Relaxed crystal structures

YBi17Sc6O36 (P1), relaxed in r2SCANh:
{"group": "P1", "cell": {"a": 10.189, "b": 10.133, "c": 10.672, "alpha": 90.16, "beta": 89.58, "gamma": 120.05}, "sites": [["Y", "1a", 0.7085, 0.6085, 0.5335], ["Bi", "1a", 0.2746, 0.3961, 0.4596], ["Bi", "1a", 0.4179, 0.1347, 0.5289], ["Bi", "1a", 0.5862, 0.8781, 0.4648], ["Bi", "1a", 0.8783, 0.2796, 0.5399], ["Bi", "1a", 0.1033, 0.7106, 0.4628], ["Bi", "1a", 0.3678, 0.9152, 0.8714], ["Bi", "1a", 0.9353, 0.7292, 0.7948], ["Bi", "1a", 0.085, 0.4569, 0.8674], ["Bi", "1a", 0.2648, 0.2102, 0.7925], ["Bi", "1a", 0.5419, 0.6287, 0.8724], ["Bi", "1a", 0.787, 0.0561, 0.8035], ["Bi", "1a", 0.0485, 0.2615, 0.1982], ["Bi", "1a", 0.6274, 0.0888, 0.1315], ["Bi", "1a", 0.7289, 0.7842, 0.2042], ["Bi", "1a", 0.9189, 0.5491, 0.1247], ["Bi", "1a", 0.2072, 0.9417, 0.2019], ["Bi", "1a", 0.4522, 0.3692, 0.1279], ["Sc", "1a", 0.0009, -0.0009, -0.0004], ["Sc", "1a", -0.0044, -0.0055, 0.5008], ["Sc", "1a", 0.6797, 0.353, 0.3331], ["Sc", "1a", 0.6667, 0.3383, 0.8333], ["Sc", "1a", 0.3378, 0.6688, 0.6635], ["Sc", "1a", 0.3274, 0.6635, 0.1655], ["O", "1a", 0.368, 0.8428, 0.5452], ["O", "1a", 0.6547, 0.1789, 0.4575], ["O", "1a", 0.1687, 0.5051, 0.5524], ["O", "1a", 0.8534, 0.532, 0.4253], ["O", "1a", 0.5092, 0.6571, 0.5553], ["O", "1a", 0.5317, 0.3721, 0.4565], ["O", "1a", 0.0528, 0.1964, 0.3931], ["O", "1a", 0.9327, 0.8029, 0.6077], ["O", "1a", 0.7885, 0.827, 0.4018], ["O", "1a", 0.1977, 0.1401, 0.5994], ["O", "1a", 0.1224, 0.9254, 0.3924], ["O", "1a", 0.8614, 0.0678, 0.6048], ["O", "1a", 0.0124, 0.175, 0.8839], ["O", "1a", 0.3093, 0.4976, 0.7981], ["O", "1a", 0.8263, 0.8443, 0.8809], ["O", "1a", 0.505, 0.813, 0.8005], ["O", "1a", 0.1611, 0.9898, 0.8799], ["O", "1a", 0.1919, 0.6957, 0.792], ["O", "1a", 0.7208, 0.5347, 0.726], ["O", "1a", 0.6367, 0.1461, 0.9422], ["O", "1a", 0.4703, 0.1958, 0.718], ["O", "1a", 0.8573, 0.4903, 0.9373], ["O", "1a", 0.8046, 0.2757, 0.726], ["O", "1a", 0.5029, 0.3593, 0.9393], ["O", "1a", 0.6905, 0.5074, 0.1921], ["O", "1a", 0.9873, 0.8238, 0.1155], ["O", "1a", 0.4993, 0.1937, 0.209], ["O", "1a", 0.171, 0.1552, 0.1218], ["O", "1a", 0.8115, 0.3076, 0.2032], ["O", "1a", 0.8448, 0.0155, 0.1275], ["O", "1a", 0.358, 0.855, 0.0606], ["O", "1a", 0.2663, 0.4676, 0.2743], ["O", "1a", 0.1403, 0.5109, 0.0557], ["O", "1a", 0.5238, 0.7974, 0.278], ["O", "1a", 0.4849, 0.6302, 0.0615], ["O", "1a", 0.1827, 0.7185, 0.2761]]}

LaBi17Sc6O36 (P1), relaxed in r2SCANh:
{"group": "P1", "cell": {"a": 10.234, "b": 10.251, "c": 10.624, "alpha": 89.81, "beta": 90.03, "gamma": 120.21}, "sites": [["La", "1a", 0.7068, 0.598, 0.5274], ["Bi", "1a", 0.2768, 0.4025, 0.4638], ["Bi", "1a", 0.4086, 0.1269, 0.538], ["Bi", "1a", 0.5847, 0.8781, 0.4622], ["Bi", "1a", 0.8723, 0.2913, 0.5349], ["Bi", "1a", 0.1259, 0.7105, 0.4644], ["Bi", "1a", 0.3847, 0.9263, 0.8661], ["Bi", "1a", 0.9462, 0.7398, 0.7959], ["Bi", "1a", 0.0703, 0.4574, 0.8674], ["Bi", "1a", 0.2572, 0.2097, 0.7995], ["Bi", "1a", 0.5439, 0.6119, 0.8742], ["Bi", "1a", 0.7935, 0.0433, 0.7962], ["Bi", "1a", 0.0433, 0.2482, 0.2027], ["Bi", "1a", 0.6132, 0.0729, 0.1265], ["Bi", "1a", 0.7463, 0.7887, 0.2026], ["Bi", "1a", 0.9336, 0.541, 0.1318], ["Bi", "1a", 0.2071, 0.9531, 0.2037], ["Bi", "1a", 0.4548, 0.3868, 0.1385], ["Sc", "1a", 0.0037, 0.0006, -0.0004], ["Sc", "1a", 0.0007, -0.0035, 0.5035], ["Sc", "1a", 0.6641, 0.3286, 0.3313], ["Sc", "1a", 0.668, 0.3394, 0.8339], ["Sc", "1a", 0.3396, 0.6651, 0.6678], ["Sc", "1a", 0.3331, 0.6658, 0.1689], ["O", "1a", 0.3592, 0.8313, 0.5331], ["O", "1a", 0.6414, 0.1604, 0.4614], ["O", "1a", 0.1631, 0.5165, 0.54], ["O", "1a", 0.8399, 0.4754, 0.4539], ["O", "1a", 0.4947, 0.6471, 0.5401], ["O", "1a", 0.5078, 0.3465, 0.4533], ["O", "1a", 0.0537, 0.191, 0.3918], ["O", "1a", 0.9499, 0.8035, 0.6082], ["O", "1a", 0.8022, 0.8335, 0.3953], ["O", "1a", 0.1939, 0.1403, 0.6106], ["O", "1a", 0.1459, 0.9476, 0.3927], ["O", "1a", 0.8551, 0.0418, 0.6105], ["O", "1a", 0.0237, 0.1713, 0.8778], ["O", "1a", 0.3246, 0.4967, 0.7851], ["O", "1a", 0.8331, 0.8564, 0.8735], ["O", "1a", 0.5089, 0.827, 0.7811], ["O", "1a", 0.1585, 0.9859, 0.8842], ["O", "1a", 0.1823, 0.6809, 0.784], ["O", "1a", 0.7194, 0.5447, 0.74], ["O", "1a", 0.6016, 0.1382, 0.9389], ["O", "1a", 0.4751, 0.2039, 0.7248], ["O", "1a", 0.8703, 0.4737, 0.94], ["O", "1a", 0.8157, 0.2948, 0.7245], ["O", "1a", 0.5327, 0.3987, 0.9479], ["O", "1a", 0.6761, 0.5097, 0.2296], ["O", "1a", 0.9754, 0.8275, 0.1264], ["O", "1a", 0.4941, 0.1739, 0.2114], ["O", "1a", 0.171, 0.1474, 0.1296], ["O", "1a", 0.8155, 0.3132, 0.2061], ["O", "1a", 0.8566, 0.0234, 0.1308], ["O", "1a", 0.3923, 0.8607, 0.0545], ["O", "1a", 0.2831, 0.4696, 0.2759], ["O", "1a", 0.1327, 0.5289, 0.0602], ["O", "1a", 0.5276, 0.8119, 0.2732], ["O", "1a", 0.4645, 0.5998, 0.0641], ["O", "1a", 0.1828, 0.7114, 0.2734]]}
